Relaxed structures from a DFT study of these cases:
- RuO4 adsorbed on a full inhibitor layer of butylphosphonic acid (bound by BuPO3H2 → PC4H10O3* + ½ H2; 5.4 per nm²) on bare Cu(111)
- the reaction [C4H9O3P]H* + RuO4 → [C4H9O3P]ORuO2(OH)* at a full inhibitor layer of butylphosphonic acid (bound by BuPO3H2 → PC4H10O3* + ½ H2; 5.4 per nm²) on bare Cu(111)
- the reaction RuO4 → RuO3* + O* at a full inhibitor layer of butylphosphonic acid (bound by BuPO3H2 → PC4H10O3* + ½ H2; 5.4 per nm²) on bare Cu(111)
- RuO4 adsorbed on a full inhibitor layer of butylphosphonic acid (bound by BuPO3H2 → PC4H10O3* + ½ H2; 5.4 per nm²), less one molecule per cell, on bare Cu(111)
- the reaction RuO4 → RuO3* + O* at a full inhibitor layer of butylphosphonic acid (bound by BuPO3H2 → PC4H10O3* + ½ H2; 5.4 per nm²), less one molecule per cell, on bare Cu(111)
- the reaction [C4H9O3P]H* + RuO4 → [C4H9O3P]RuO3(OH)* at a full inhibitor layer of butylphosphonic acid (bound by BuPO3H2 → PC4H10O3* + ½ H2; 5.4 per nm²), less one molecule per cell, on bare Cu(111)
- the reaction RuO4 → RuO4* (between the inhibitors) at a full inhibitor layer of butylphosphonic acid (bound by BuPO3H2 → PC4H10O3* + ½ H2; 5.4 per nm²), less one molecule per cell, on bare Cu(111)

They can include metastable forms and reference structures, such as a clean host or a free molecule. Learned potentials proposed many of the starting structures, and made any amorphous part.

A slab (C32Cu108H80O28P8Ru, net moment 1.4 μB), relaxed in r2SCAN+rVV10 with the first 54 atoms held:
257
Lattice="13.0813 0 0 -6.5407 11.3288 0 0 0 30" pbc="T T F"
Cu 2.907 0 6
Cu 7.267 0 6
Cu 11.628 0 6
Cu 0.727 1.259 6
Cu 5.087 1.259 6
Cu 9.448 1.259 6
Cu -1.454 2.518 6
Cu 2.907 2.518 6
Cu 7.267 2.518 6
Cu 0.727 3.776 6
Cu 5.087 3.776 6
Cu 9.448 3.776 6
Cu -1.454 5.035 6
Cu 2.907 5.035 6
Cu 7.267 5.035 6
Cu -3.634 6.294 6
Cu 0.727 6.294 6
Cu 5.087 6.294 6
Cu -1.454 7.553 6
Cu 2.907 7.553 6
Cu 7.267 7.553 6
Cu -3.634 8.811 6
Cu 0.727 8.811 6
Cu 5.087 8.811 6
Cu -5.814 10.07 6
Cu -1.453 10.07 6
Cu 2.907 10.07 6
Cu 1.454 0 8.056
Cu 5.814 0 8.056
Cu 10.174 0 8.056
Cu -0.727 1.259 8.056
Cu 3.634 1.259 8.056
Cu 7.994 1.259 8.056
Cu 1.454 2.518 8.056
Cu 5.814 2.518 8.056
Cu 10.174 2.518 8.056
Cu -0.727 3.776 8.056
Cu 3.634 3.776 8.056
Cu 7.994 3.776 8.056
Cu -2.907 5.035 8.056
Cu 1.454 5.035 8.056
Cu 5.814 5.035 8.056
Cu -0.727 6.294 8.056
Cu 3.634 6.294 8.056
Cu 7.994 6.294 8.056
Cu -2.907 7.553 8.056
Cu 1.454 7.553 8.056
Cu 5.814 7.553 8.056
Cu -5.087 8.811 8.056
Cu -0.727 8.811 8.056
Cu 3.634 8.811 8.056
Cu -2.907 10.07 8.056
Cu 1.454 10.07 8.056
Cu 5.814 10.07 8.056
Cu -0.001 10.057 10.042
Cu 4.311 0.027 10.081
Cu 2.155 1.246 10.131
Cu 6.501 1.227 10.079
Cu 8.706 2.47 10.059
Cu 2.171 3.761 10.137
Cu 6.506 3.778 10.129
Cu 10.893 3.756 10.125
Cu -0.008 5.031 10.129
Cu 8.698 4.991 10.091
Cu 2.151 6.248 10.133
Cu -2.183 6.286 10.084
Cu 6.538 6.251 10.095
Cu 0.003 7.522 10.097
Cu 4.365 7.514 10.083
Cu 8.704 7.553 10.108
Cu -2.212 8.789 10.069
Cu 2.208 8.798 10.059
Cu 6.544 8.796 10.079
Cu -4.382 10.061 10.129
Cu 4.392 10.081 10.099
Cu 2.189 11.301 10.095
Cu 10.902 1.256 10.182
Cu -0.024 2.51 10.159
Cu 4.344 2.515 10.163
Cu 4.345 5.001 10.154
Cu -6.534 11.327 10.159
Cu 7.224 2.476 12.019
Cu 9.424 6.275 12.046
Cu 0.844 8.831 12.036
Cu -1.529 10.135 11.978
Cu 9.411 1.214 12.147
Cu 9.382 3.704 12.075
Cu 0.709 3.802 12.132
Cu -1.546 5.015 12.118
Cu 5.074 6.224 12.112
Cu 2.927 7.523 12.052
Cu 7.26 7.491 12.092
Cu -1.518 7.614 12.144
Cu 5.097 8.77 12.062
Cu 3.01 10.014 12.091
Cu 0.689 11.277 12.06
Cu 11.659 0.029 12.221
Cu 5.056 1.219 12.185
Cu 0.733 1.251 12.203
Cu 2.891 2.463 12.17
Cu 2.947 4.979 12.219
Cu 7.292 4.976 12.206
Cu -3.696 8.766 12.184
Cu 7.222 9.997 12.172
Cu -3.675 11.276 12.173
Cu 11.608 2.542 12.286
Cu 5.098 3.699 12.283
Cu 0.744 6.284 12.266
O -0.611 9.056 13.12
O -0.902 6.252 13.457
O 8.093 0.405 13.749
O 5.9 6.923 13.755
O 1.82 7.278 13.799
O -3.583 10.05 13.949
O 1.746 1.787 14.048
O 8.982 2.978 13.979
O 0.837 4.138 14.054
O 6.777 9.436 14.15
O 3.161 9.864 14.112
O 12.115 0.266 14.243
O 5.345 0.97 14.168
O 3.473 5.47 14.22
O -1.62 2.986 14.316
O 5.218 3.453 14.263
O 7.621 5.199 14.292
H 9.109 5.342 14.567
O 10.096 5.101 14.657
O -2.651 7.903 14.663
P 10.147 3.49 14.84
H 3.562 8.648 14.796
H -1.32 10.963 14.814
P 2.398 11.01 14.792
H 10.867 0.647 14.894
H 7.766 2.569 14.86
P 1.418 3.04 14.918
P 6.752 6.307 14.867
P 2.752 6.662 14.851
H 7.437 8.3 14.902
H 1.554 0.566 14.978
P 5.599 2.211 15.045
H 3.205 4.23 14.992
P -2.821 9.388 15.099
P 6.396 10.595 15.064
Ru -1.249 6.613 15.29
O 3.761 7.775 15.294
O 9.968 0.688 15.384
O 7.674 7.453 15.413
O -1.533 10.183 15.433
O 7.081 2.309 15.551
O 2.747 3.524 15.569
O -0.193 7.914 15.641
O -5.413 11.276 15.652
H 0.703 9.727 15.751
H 5.117 5.039 16.003
H -0.357 1.964 16.084
H 1.167 5.494 16.158
C 1.401 10.468 16.15
C 5.838 5.792 16.314
H 4.738 9.411 16.274
H 7.351 0.017 16.42
H 3.777 1.591 16.42
C 0.418 2.673 16.371
C 1.915 6.251 16.378
C 4.753 2.027 16.631
C 9.822 3.464 16.615
H -0.102 3.616 16.576
O -1.114 5.47 16.553
H 5.282 6.685 16.606
H 1.355 7.161 16.597
C 5.513 10.12 16.555
H 8.876 4.013 16.659
H -4.588 9.017 16.681
C -3.572 9.38 16.733
H 4.995 11.035 16.856
H 4.551 3.041 16.985
H 10.578 4.171 16.969
H 2.726 9.053 17.12
H -3.6 10.42 17.067
H 8.906 1.649 17.345
H 7.012 4.274 17.305
H 1.746 1.303 17.4
H -2.788 7.481 17.396
C 2.136 9.936 17.381
H 5.519 0.187 17.46
H 10.652 1.665 17.484
H 3.273 4.951 17.455
C 6.696 5.306 17.489
H 6.73 8.609 17.526
C 1.181 2.212 17.614
C 9.761 2.288 17.573
C 2.699 5.865 17.622
H 7.606 5.912 17.581
C 5.441 1.239 17.745
C -2.775 8.528 17.72
H -1.725 8.837 17.729
H 2.841 10.689 17.749
C 6.291 9.584 17.758
H 6.459 1.611 17.909
H 1.911 2.972 17.908
H 3.414 6.653 17.882
H 7.117 10.258 18.003
H 0.489 8.787 18.138
H -0.501 1.18 18.461
H 0.999 4.888 18.502
C 1.157 9.579 18.494
H 5.007 4.772 18.705
H 4.573 8.732 18.723
H 0.522 10.445 18.694
H 3.611 1.019 18.845
C 0.231 1.935 18.773
C 5.912 5.378 18.797
C 1.733 5.648 18.787
H 5.564 6.408 18.937
H 1.154 6.563 18.948
C 4.635 1.355 19.036
H -0.346 2.842 18.992
C 9.643 2.803 19.003
C 5.371 9.441 18.966
H 8.781 3.471 19.069
H -4.38 8.244 19.12
C -3.343 8.597 19.132
H 4.869 10.399 19.148
H 10.518 3.417 19.244
H 4.554 2.415 19.311
H -3.381 9.642 19.463
H 2.485 8.282 19.626
H 1.49 0.527 19.837
H 8.638 1.047 19.775
H -2.485 6.721 19.792
C 1.845 9.153 19.784
H 2.979 4.299 19.943
H 10.386 1.029 20.004
C 0.946 1.457 20.028
C 9.502 1.674 20.013
H 6.912 3.86 19.981
C 6.689 4.929 20.023
H -1.295 10.827 19.979
C 2.437 5.241 20.073
H 7.64 5.464 20.114
C -2.525 7.766 20.111
H 6.575 8.029 20.097
C 5.218 0.568 20.201
H -1.494 8.129 20.161
C 6.092 9 20.231
H 2.474 9.955 20.177
H 6.24 0.886 20.423
H 1.672 2.196 20.375
H 3.166 5.995 20.383
H 6.868 9.716 20.511
H 1.117 8.891 20.556
H 0.243 1.269 20.843
H 1.728 5.105 20.892
H 6.117 5.108 20.936
H 9.375 2.049 21.03
H 4.623 0.702 21.106
H -2.942 7.798 21.119
H 5.398 8.911 21.069

A slab (C32Cu108H80O28P8Ru), relaxed in r2SCAN+rVV10 with the first 54 atoms held:
257
Lattice="13.0813 0 0 -6.5407 11.3288 0 0 0 30" pbc="T T F"
Cu 2.907 0 6
Cu 7.267 0 6
Cu 11.628 0 6
Cu 0.727 1.259 6
Cu 5.087 1.259 6
Cu 9.448 1.259 6
Cu -1.454 2.518 6
Cu 2.907 2.518 6
Cu 7.267 2.518 6
Cu 0.727 3.776 6
Cu 5.087 3.776 6
Cu 9.448 3.776 6
Cu -1.454 5.035 6
Cu 2.907 5.035 6
Cu 7.267 5.035 6
Cu -3.634 6.294 6
Cu 0.727 6.294 6
Cu 5.087 6.294 6
Cu -1.454 7.553 6
Cu 2.907 7.553 6
Cu 7.267 7.553 6
Cu -3.634 8.811 6
Cu 0.727 8.811 6
Cu 5.087 8.811 6
Cu -5.814 10.07 6
Cu -1.453 10.07 6
Cu 2.907 10.07 6
Cu 1.454 0 8.056
Cu 5.814 0 8.056
Cu 10.174 0 8.056
Cu -0.727 1.259 8.056
Cu 3.634 1.259 8.056
Cu 7.994 1.259 8.056
Cu 1.454 2.518 8.056
Cu 5.814 2.518 8.056
Cu 10.174 2.518 8.056
Cu -0.727 3.776 8.056
Cu 3.634 3.776 8.056
Cu 7.994 3.776 8.056
Cu -2.907 5.035 8.056
Cu 1.454 5.035 8.056
Cu 5.814 5.035 8.056
Cu -0.727 6.294 8.056
Cu 3.634 6.294 8.056
Cu 7.994 6.294 8.056
Cu -2.907 7.553 8.056
Cu 1.454 7.553 8.056
Cu 5.814 7.553 8.056
Cu -5.087 8.811 8.056
Cu -0.727 8.811 8.056
Cu 3.634 8.811 8.056
Cu -2.907 10.07 8.056
Cu 1.454 10.07 8.056
Cu 5.814 10.07 8.056
Cu 4.356 0.009 10.125
Cu 10.885 1.239 10.09
Cu 2.181 1.251 10.109
Cu 6.539 1.254 10.148
Cu -0.015 2.504 10.085
Cu 4.36 2.499 10.087
Cu 8.728 2.494 10.13
Cu 2.165 3.767 10.102
Cu 6.553 3.762 10.119
Cu -0.022 4.999 10.138
Cu 4.353 5.043 10.093
Cu 8.712 5.001 10.086
Cu -2.189 6.249 10.087
Cu 6.525 6.287 10.119
Cu -0.003 7.518 10.069
Cu 8.713 7.561 10.088
Cu -2.203 8.805 10.071
Cu 2.17 8.764 10.071
Cu 4.369 10.039 10.084
Cu -0.019 10.059 10.064
Cu 2.161 11.31 10.071
Cu 6.54 11.295 10.081
Cu 10.893 3.759 10.174
Cu 2.16 6.277 10.158
Cu 4.336 7.529 10.172
Cu 6.526 8.805 10.159
Cu -4.377 10.065 10.158
Cu 0.727 1.221 12.047
Cu 5.121 3.791 12.043
Cu -3.617 6.3 12.029
Cu -1.474 7.52 12.02
Cu 0.669 8.759 12.025
Cu 2.899 9.997 12.003
Cu 9.441 1.14 12.124
Cu 2.907 2.492 12.104
Cu 11.609 2.476 12.135
Cu 0.723 3.697 12.148
Cu 2.899 5.04 12.123
Cu 7.285 5.028 12.131
Cu 7.285 7.572 12.123
Cu -1.468 10.042 12.074
Cu 0.719 11.261 12.121
Cu 5.061 11.252 12.063
Cu 2.913 0.029 12.152
Cu 5.141 1.243 12.212
Cu 7.277 2.5 12.18
Cu 9.459 3.716 12.199
Cu 0.682 6.243 12.159
Cu 5.104 6.277 12.211
Cu -3.606 8.807 12.175
Cu 5.062 8.787 12.189
Cu -1.499 5.006 12.279
Cu 2.839 7.521 12.265
Cu -5.802 10.049 12.255
O 12.157 0.992 13.691
O 3.756 3.588 13.663
O 8.372 6.207 13.741
O 0.614 9.611 13.812
O 8.1 2.873 13.969
O -0.163 5.861 13.976
O 3.04 0.156 14.087
O 9.21 0.61 14.117
O 4.725 8.77 14.125
O -2.702 9.085 14.082
O 0.764 3.522 14.176
O 5.345 6.317 14.243
O 5.397 1.779 14.254
O 10.299 4.704 14.315
O 2.175 7.669 14.284
O 7.082 10.381 14.32
P 12.906 0.293 14.847
P 4.618 2.979 14.796
H -2.808 7.791 14.844
P 8.786 1.867 14.892
H 0.841 2.219 14.927
P 0.525 4.853 14.899
H 5.51 4.997 14.899
P 9.338 5.768 14.864
H 2.074 6.352 14.939
P 1.406 8.853 14.883
P -2.869 10.383 14.91
H 5.288 0.442 14.953
H 10.234 3.437 15.025
P 5.316 7.667 14.979
H 6.963 9.008 14.99
H 2.591 10.654 14.97
O 5.596 4.072 15.33
O 1.901 5.441 15.378
O -2.928 6.973 15.432
O 6.775 8.096 15.395
O -1.462 10.883 15.4
O 0.809 1.347 15.451
O 10.048 2.552 15.518
O 2.389 9.863 15.568
H -0.369 7.596 15.809
H 7.105 0.593 15.934
H 2.91 1.776 15.882
H 7.792 4.363 15.937
H 4.628 10.43 15.932
H -1.213 3.848 16.098
C 3.603 2.556 16.196
C 0.316 8.352 16.207
H -4.526 9.294 16.212
C 5.301 11.235 16.229
C 7.76 1.393 16.284
C 8.381 5.22 16.265
H 3.688 6.661 16.346
H 11.24 0.809 16.372
H 3.011 3.459 16.383
C -0.428 4.546 16.384
H 7.674 6.04 16.425
H -0.282 9.248 16.397
C -3.762 10.04 16.429
H 7.119 2.252 16.503
C 4.414 7.457 16.524
H -0.924 5.484 16.653
H 3.841 8.378 16.658
H -4.281 10.972 16.672
H 9.16 0.1 17.304
H 4.933 1.233 17.273
H 0.883 3.07 17.267
H 1.527 6.955 17.339
H 9.945 4.207 17.366
H -2.443 8.623 17.38
H 6.632 9.983 17.4
C 8.501 0.936 17.542
C 4.366 2.15 17.458
C 0.993 7.896 17.5
C 6.05 10.902 17.523
C 0.346 3.972 17.572
C 9.143 4.924 17.555
C -2.926 9.574 17.62
H 0.229 0.37 17.744
H 5.094 2.925 17.721
H 5.895 6.32 17.655
C 5.215 7.166 17.797
H 1.74 8.642 17.795
H -2.129 10.296 17.825
H 9.134 1.745 17.919
H 1.097 4.691 17.915
H 9.612 5.842 17.929
H 3.387 5.124 17.965
H 5.824 8.03 18.068
H 7.712 3.467 18.225
H 0.301 11.071 18.195
H 2.679 1.163 18.346
H -1.345 2.907 18.345
H -0.815 7.059 18.317
H 4.371 9.963 18.491
C 7.515 0.498 18.621
C 3.411 1.93 18.626
C 8.212 4.356 18.621
C -0.012 7.735 18.635
H -4.604 8.692 18.637
C -0.6 3.622 18.716
C 5.104 10.75 18.708
H 11.067 0.345 18.822
H 2.836 2.846 18.792
H 7.42 5.083 18.82
H 3.341 7.477 18.785
H -0.491 8.701 18.818
H 6.879 1.347 18.894
C 3.815 5.395 18.933
C 4.23 6.851 18.931
C -3.8 9.404 18.858
H -1.16 4.517 19.01
H 4.679 4.752 19.114
H -4.291 10.359 19.08
H 2.245 10.386 19.631
H 0.644 2.12 19.66
H 9.705 3.259 19.747
H 3.075 5.2 19.711
H 4.684 0.605 19.778
H 1.044 6.23 19.784
C 4.118 1.531 19.912
C 0.112 3.036 19.925
C 8.932 4.014 19.916
C 0.611 7.223 19.924
H -2.636 7.921 19.928
H 6.401 9.507 19.933
C 1.648 11.271 19.866
C 5.832 10.435 20.007
C -3.035 8.926 20.083
H 4.817 2.307 20.236
O 4.675 7.27 20.221
H 8.857 0.681 20.316
H 0.847 3.736 20.332
H 9.418 4.899 20.333
O 7.588 7.087 20.317
H 1.406 7.887 20.271
H -2.197 9.59 20.312
H 6.533 11.233 20.264
H 0.911 10.986 20.621
H 3.405 1.369 20.723
H -0.593 2.795 20.723
H 8.239 3.629 20.666
H -0.132 7.151 20.721
H 5.13 10.329 20.837
Ru 6.182 6.485 21.037
H -3.685 8.887 20.957
O 5.9 4.857 21.381
H 4.845 8.038 22.172
O 5.649 7.578 22.466

A slab (C28Cu108H70O25P7Ru), relaxed in r2SCAN+rVV10 with the first 54 atoms held:
239
Lattice="13.0813 0 0 -6.5407 11.3288 0 0 0 27.5" pbc="T T F"
Cu 2.907 0 6
Cu 7.267 0 6
Cu 11.628 0 6
Cu 0.727 1.259 6
Cu 5.087 1.259 6
Cu 9.448 1.259 6
Cu -1.454 2.518 6
Cu 2.907 2.518 6
Cu 7.267 2.518 6
Cu 0.727 3.776 6
Cu 5.087 3.776 6
Cu 9.448 3.776 6
Cu -1.454 5.035 6
Cu 2.907 5.035 6
Cu 7.267 5.035 6
Cu -3.634 6.294 6
Cu 0.727 6.294 6
Cu 5.087 6.294 6
Cu -1.454 7.553 6
Cu 2.907 7.553 6
Cu 7.267 7.553 6
Cu -3.634 8.811 6
Cu 0.727 8.811 6
Cu 5.087 8.811 6
Cu -5.814 10.07 6
Cu -1.453 10.07 6
Cu 2.907 10.07 6
Cu 1.454 0 8.055
Cu 5.814 0 8.055
Cu 10.174 0 8.055
Cu -0.727 1.259 8.055
Cu 3.634 1.259 8.055
Cu 7.994 1.259 8.055
Cu 1.454 2.518 8.055
Cu 5.814 2.518 8.055
Cu 10.174 2.518 8.055
Cu -0.727 3.776 8.055
Cu 3.634 3.776 8.055
Cu 7.994 3.776 8.055
Cu -2.907 5.035 8.055
Cu 1.454 5.035 8.055
Cu 5.814 5.035 8.055
Cu -0.727 6.294 8.055
Cu 3.634 6.294 8.055
Cu 7.994 6.294 8.055
Cu -2.907 7.553 8.055
Cu 1.454 7.553 8.055
Cu 5.814 7.553 8.055
Cu -5.087 8.811 8.055
Cu -0.727 8.811 8.055
Cu 3.634 8.811 8.055
Cu -2.907 10.07 8.055
Cu 1.454 10.07 8.055
Cu 5.814 10.07 8.055
Cu 4.343 0.007 10.089
Cu 2.179 1.235 10.148
Cu 6.533 1.236 10.097
Cu 10.899 1.231 10.097
Cu -0.002 2.508 10.083
Cu 4.334 2.506 10.086
Cu 8.736 2.489 10.124
Cu 2.164 3.752 10.125
Cu 6.538 3.761 10.09
Cu 10.897 3.771 10.121
Cu 0.004 5.042 10.107
Cu 4.35 5.02 10.109
Cu 8.718 4.991 10.085
Cu -2.174 6.275 10.138
Cu 2.163 6.299 10.108
Cu 6.523 6.265 10.092
Cu -0.027 7.547 10.1
Cu 4.368 7.526 10.113
Cu 8.711 7.524 10.07
Cu -2.188 8.796 10.082
Cu 2.195 8.817 10.108
Cu 6.518 8.806 10.129
Cu -4.373 10.047 10.127
Cu -0.015 10.073 10.09
Cu 4.356 10.062 10.139
Cu 2.16 11.311 10.116
Cu 6.544 11.299 10.102
Cu 0.749 1.25 12.102
Cu 9.454 1.218 12.145
Cu 5.063 1.251 12.091
Cu 7.292 2.493 12.084
Cu 11.616 2.489 12.078
Cu 0.71 3.771 12.115
Cu 5.072 3.763 12.084
Cu 2.878 5.042 12.105
Cu 7.253 4.98 12.103
Cu 9.452 6.231 12.064
Cu 0.737 6.39 12.143
Cu 7.243 7.523 12.066
Cu 2.9 7.57 12.122
Cu -3.659 8.725 12.087
Cu 0.723 8.845 12.071
Cu -1.461 10.078 12.058
Cu 5.118 11.305 12.131
Cu 2.875 2.516 12.202
Cu 9.472 3.691 12.2
Cu -1.451 5.014 12.174
Cu 5.073 6.235 12.168
Cu -1.46 7.566 12.182
Cu 5.077 8.79 12.174
Cu 7.291 9.995 12.202
Cu 2.89 10.064 12.186
Cu -3.641 11.286 12.173
Cu 0.675 11.316 12.173
O 5.522 2.441 13.749
O 8.194 5.925 13.725
O -0.423 0.965 13.786
O 9.62 0.072 13.912
O -0.263 4.217 13.877
O -2.589 10.626 13.897
O -2.531 8.101 13.976
O 4.293 8.552 14.042
O 0.441 6.662 14.121
O 5.097 6.15 14.193
O 0.58 11.261 14.22
O 9.323 3.719 14.267
O -5.819 10.093 14.263
O 3.076 2.484 14.363
H 2.276 3.908 14.7
O 2.04 4.87 14.742
P 0.497 5.268 14.713
H -2.719 6.764 14.744
P 8.935 5.101 14.796
P -2.316 9.405 14.783
P 0.253 0.098 14.861
P 8.46 0.233 14.907
P 4.52 2.66 14.894
H 4.837 4.896 14.909
P 4.939 7.49 14.929
H 6.711 8.789 14.928
H -0.276 10.182 14.854
H 2.064 1.423 14.98
H 8.826 2.439 14.97
O -2.852 5.881 15.214
O -0.852 9.478 15.315
O 6.354 7.979 15.415
O 1.438 0.868 15.534
O 8.473 1.67 15.525
O 4.712 4.072 15.509
H 4.926 10.435 15.803
H -4.293 8.853 15.914
H 4.649 0.573 15.99
H 7.07 4.33 16
H 1.85 9.471 15.989
H 3.114 6.609 16.093
C -3.357 9.316 16.236
C 5.678 11.115 16.216
C 4.808 1.607 16.301
C 7.934 4.949 16.261
C 2.066 10.488 16.332
H 11.713 0.73 16.445
H -1.296 3.495 16.362
C -0.049 5.243 16.413
C 3.969 7.217 16.407
H -0.904 5.913 16.505
H 7.552 5.954 16.473
H -3.606 10.338 16.539
H 5.87 1.71 16.551
H 0.391 3.132 16.679
H 3.574 8.188 16.718
H 3.108 10.516 16.655
C -0.413 3.844 16.91
H 0.76 5.677 17.011
H -2.392 7.553 17.061
H 2.863 1.914 17.202
H 9.085 3.39 17.224
H 6.902 9.626 17.201
H 0.113 10.811 17.209
H 5.159 5.615 17.255
C -2.741 8.533 17.401
C 3.917 1.984 17.492
C 8.674 4.375 17.47
C 6.341 10.527 17.465
C 1.162 10.874 17.509
C 4.705 6.555 17.575
H 9.524 5.02 17.719
H 7.895 0.589 17.784
H 4.096 3.028 17.765
H -1.854 9.055 17.774
H 5.522 7.206 17.906
H -6.011 11.242 17.859
H 8.46 7.803 18.131
H 4.627 9.429 18.146
H 4.065 0.041 18.409
H 11.029 2.163 18.423
H 6.869 3.664 18.391
C -0.674 3.836 18.41
H 2.947 5.632 18.391
H 1.216 8.935 18.444
C -3.75 8.341 18.527
C 5.323 10.176 18.543
H -1.425 4.597 18.65
C 4.162 1.094 18.703
H -0.367 1.719 18.718
C 7.751 4.252 18.676
C 3.755 6.289 18.738
C 1.392 9.98 18.723
H -4.122 9.322 18.849
H 4.721 11.061 18.777
C -1.128 2.478 18.917
H 0.237 4.137 18.936
H 7.377 5.247 18.944
H 5.197 1.218 19.038
H 3.278 7.229 19.038
H 2.44 10.049 19.032
O 0.137 6.912 19.232
H -2.792 6.612 19.419
H 2.165 1.234 19.534
H 8.758 2.594 19.645
H 6.55 8.738 19.606
H -0.561 10.19 19.644
H 4.907 4.705 19.671
C -3.17 7.593 19.718
C 3.201 1.4 19.843
C 5.966 9.639 19.813
C 8.435 3.613 19.875
C 4.448 5.662 19.938
C 0.491 10.357 19.89
H -1.311 2.49 19.993
H 7.148 0.085 20.149
H 3.282 2.443 20.16
H 9.321 4.18 20.171
H -2.332 8.137 20.159
H 5.238 6.315 20.318
H 6.643 10.376 20.253
H -3.917 7.443 20.5
H 5.214 9.384 20.562
H 3.396 0.767 20.71
H 7.767 3.565 20.737
H 3.745 5.483 20.753
Ru 0.646 6.638 20.839
H 0.726 9.773 20.779
O 1.081 5.003 21.008
O 1.997 7.616 21.176
O -0.622 7.02 21.899
